Relaxed structures: Fd-3m MgSc2S4(100) on Fm-3m BaSe(100)

2 cells of MgSc2S4(100) on 5 of BaSe(100), with [010] along [01-3]; the film is strained by −1.7% and −1.7% in the plane and +1.9% along its normal. The learned potential PET-MAD placed the film on the substrate, for up to three pairs of terminations. DFT then relaxed up to 6 Å on each side of the interface, with the rest of the substrate held and the rest of the film rigid, and the same atoms of each slab alone.

The interface (30 Ba, 14 Mg, 56 S, 28 Sc and 30 Se atoms), relaxed in r2SCAN+rVV10:
158
Lattice="4.6734 9.3468 0 -9.3468 4.6734 0 0 0 51.84" pbc="T T F"
Se 0.002 0.005 6.717
Ba -2.334 2.34 6.739
Se -4.672 4.679 6.717
Se 0.002 4.679 6.717
Ba -7.008 7.014 6.739
Ba -2.334 7.014 6.739
Ba 2.339 7.014 6.739
Se -4.672 9.352 6.717
Se 0.002 9.352 6.717
Ba -2.334 11.687 6.739
Ba 0.003 0.005 9.969
Se -2.335 2.343 9.975
Ba -4.67 4.679 9.969
Ba 0.003 4.679 9.969
Se -7.008 7.017 9.975
Se -2.335 7.017 9.975
Se 2.338 7.017 9.975
Ba -4.67 9.352 9.969
Ba 0.003 9.352 9.969
Se -2.335 11.69 9.975
Se 0 0 13.29
Ba -2.337 2.337 13.29
Se -4.673 4.673 13.29
Se 0 4.673 13.29
Ba -7.01 7.01 13.29
Ba -2.337 7.01 13.29
Ba 2.337 7.01 13.29
Se -4.673 9.347 13.29
Se 0 9.347 13.29
Ba -2.337 11.684 13.29
Ba 0 0 16.594
Se -2.337 2.337 16.594
Ba -4.673 4.673 16.594
Ba 0 4.673 16.594
Se -7.01 7.01 16.594
Se -2.337 7.01 16.594
Se 2.337 7.01 16.594
Ba -4.673 9.347 16.594
Ba 0 9.347 16.594
Se -2.337 11.684 16.594
Ba -2.337 11.681 19.811
Se 0.004 0.038 19.886
Ba -2.36 2.323 19.86
Se -4.679 4.723 19.867
Ba -7.014 7.022 19.899
Ba -2.325 6.983 19.919
Ba 2.33 6.998 19.892
Se -4.653 9.294 19.923
Se -0.039 9.293 19.946
Se -0.005 4.658 20.003
Se -2.382 11.796 22.892
Se -2.464 2.281 22.994
Ba -4.687 4.502 23.132
Se 2.384 6.995 23.061
Ba 4.543 9.331 23.152
Ba -4.553 9.53 23.209
Ba -0.01 9.364 23.302
Ba 0.017 4.646 23.42
Se -6.79 7.086 23.381
Se -2.437 6.848 23.604
S -0.208 2.278 25.602
S -2.557 9.744 25.701
Sc -7.236 6.429 25.827
S -5.968 4.405 26
S 0.358 6.851 25.968
Sc -2.017 7.478 26.144
Mg -1.169 2.725 27.688
Mg -3.52 10.046 27.808
S -4.493 7.234 28.027
Sc 1.154 7.067 28.241
S 2.407 9.494 28.26
Sc -5.628 4.69 28.362
S -7.813 6.059 28.484
S -3.346 3.493 28.622
S -1.081 8.309 28.605
S -5.781 10.597 28.612
S 0.3 4.611 28.703
Sc 0.184 10.52 28.79
S -2.058 11.759 28.777
Sc -6.735 8.274 28.909
Mg -0.428 0.505 29.84
Mg -2.926 7.528 29.963
S 1.352 7.009 31.043
S -5.566 4.689 31.076
Sc -3.28 3.557 31.245
Sc 0.19 4.749 31.257
S -6.795 8.371 31.328
Sc -5.678 10.678 31.258
S 0.186 10.656 31.254
Sc -2.117 11.776 31.291
S -0.969 2.421 31.352
S -2.116 5.798 31.409
S -3.377 9.49 31.358
S -4.426 12.859 31.417
Mg -6.226 6.427 32.625
Mg 0.784 8.764 32.625
S -3.229 3.539 33.863
S 0.13 4.637 33.864
S -5.566 10.549 33.863
S -2.207 11.647 33.864
Sc -0.966 2.334 33.981
Sc -2.134 5.839 33.978
Sc -3.303 9.344 33.981
Sc -4.471 12.85 33.978
S -8.049 5.805 34.095
S -4.398 7.044 34.095
S -1.039 8.142 34.095
S 2.612 9.38 34.095
Mg -5.056 2.925 35.333
Mg 1.954 5.262 35.333
S -0.93 2.265 36.573
S -2.167 5.917 36.569
S -3.267 9.275 36.573
S -4.503 12.927 36.569
Sc -7.976 5.846 36.685
Sc -4.469 7.011 36.688
Sc -0.965 8.183 36.685
Sc 2.541 9.347 36.688
S -5.674 4.748 36.804
S 1.336 7.085 36.804
S -6.771 8.107 36.802
S 0.24 10.444 36.802
Mg -1.552 4.09 38.041
Mg -3.889 11.101 38.041
S -7.95 5.904 39.26
S -4.612 6.963 39.251
Sc -6.86 8.231 39.347
S -0.94 8.241 39.26
S 2.398 9.3 39.251
Sc 0.15 10.567 39.347
S -3.466 3.591 39.415
S -5.803 10.601 39.415
Sc -5.767 4.682 39.458
Sc 1.243 7.019 39.458
S 0.215 4.697 39.636
S -2.122 11.707 39.636
Mg -0.359 0.343 40.644
Mg -2.696 7.353 40.644
S -6.639 8.345 41.828
S 0.371 10.682 41.828
S -1.121 2.335 41.888
Sc -3.312 3.649 41.871
S -3.458 9.345 41.888
Sc -5.649 10.659 41.871
S -5.644 4.556 42.177
S 1.367 6.893 42.177
Sc 0.357 4.372 42.367
Sc -1.98 11.382 42.367
S -2.024 5.805 42.495
S -4.361 12.815 42.495
Mg -6.209 6.726 43.641
Mg 0.801 9.063 43.641
Sc -0.457 0.946 43.883
Sc -2.794 7.957 43.883
S 0.923 2.876 44.444
S -1.414 9.887 44.444
S -4.585 7.376 45.19
S 2.425 9.713 45.19

The strained slab of Fd-3m MgSc2S4(100) alone (14 Mg, 56 S and 28 Sc atoms), relaxed in r2SCAN+rVV10:
98
Lattice="4.6734 9.3468 0 -9.3468 4.6734 0 0 0 33.6" pbc="T T F"
S -0.612 2.44 6.952
S -2.944 9.451 6.952
S -7.422 3.95 7.676
S -0.41 6.287 7.677
Sc -0.017 0.648 8.245
Sc -2.352 7.658 8.245
Mg -1.259 4.082 8.485
Mg -3.596 11.092 8.485
S -4.52 6.902 9.63
S 2.49 9.239 9.63
Sc -5.962 4.52 9.746
Sc 1.049 6.857 9.747
S -3.432 3.515 9.951
S -5.769 10.526 9.951
Sc -6.681 8.19 10.24
Sc 0.329 10.526 10.24
S 0.353 4.504 10.306
S -7.993 5.994 10.253
S -0.983 8.33 10.254
S -1.984 11.514 10.306
Mg -0.656 0.558 11.487
Mg -2.993 7.568 11.487
S -5.626 4.665 12.49
S 1.384 7.002 12.49
Sc -3.303 3.637 12.659
S -6.724 8.341 12.704
Sc -5.639 10.647 12.659
S 0.286 10.677 12.704
Sc 0.25 4.733 12.787
Sc -2.087 11.743 12.787
S -1.019 2.481 12.882
S -2.08 5.821 12.87
S -3.355 9.491 12.882
S -4.417 12.831 12.87
Mg -6.236 6.424 14.092
Mg 0.775 8.761 14.092
S -3.239 3.536 15.33
S 0.12 4.634 15.331
S -5.576 10.546 15.33
S -2.217 11.644 15.331
Sc -0.976 2.331 15.448
Sc -2.144 5.836 15.445
Sc -3.312 9.341 15.448
Sc -4.481 12.847 15.445
S -8.059 5.802 15.562
S -4.408 7.041 15.562
S -1.049 8.139 15.562
S 2.603 9.377 15.562
Mg -5.066 2.922 16.8
Mg 1.944 5.259 16.8
S -0.94 2.262 18.039
S -2.177 5.914 18.036
S -3.277 9.272 18.039
S -4.513 12.924 18.036
Sc -7.985 5.843 18.152
Sc -4.479 7.008 18.155
Sc -0.975 8.18 18.152
Sc 2.531 9.344 18.155
S -5.684 4.745 18.271
S 1.326 7.082 18.271
S -6.781 8.104 18.269
S 0.23 10.441 18.269
Mg -1.562 4.088 19.508
Mg -3.899 11.098 19.508
S -7.96 5.901 20.727
S -4.622 6.96 20.718
S -0.95 8.237 20.727
S 2.388 9.297 20.718
Sc -6.87 8.228 20.814
Sc 0.14 10.564 20.814
S -3.476 3.588 20.882
Sc -5.777 4.679 20.925
Sc 1.233 7.016 20.925
S -5.813 10.598 20.882
S 0.205 4.694 21.103
S -2.132 11.704 21.103
Mg -0.369 0.34 22.111
Mg -2.706 7.35 22.111
Sc -3.322 3.646 23.338
S -6.649 8.342 23.295
Sc -5.658 10.656 23.338
S 0.361 10.679 23.295
S -1.131 2.332 23.355
S -3.468 9.342 23.355
S -5.653 4.553 23.644
S 1.357 6.89 23.644
Sc 0.347 4.369 23.834
Sc -1.99 11.379 23.834
S -2.034 5.802 23.962
S -4.371 12.812 23.962
Mg -6.219 6.723 25.108
Mg 0.791 9.06 25.108
Sc -0.467 0.944 25.349
Sc -2.804 7.954 25.349
S 0.913 2.873 25.911
S -1.424 9.884 25.911
S -4.595 7.373 26.657
S 2.416 9.71 26.657
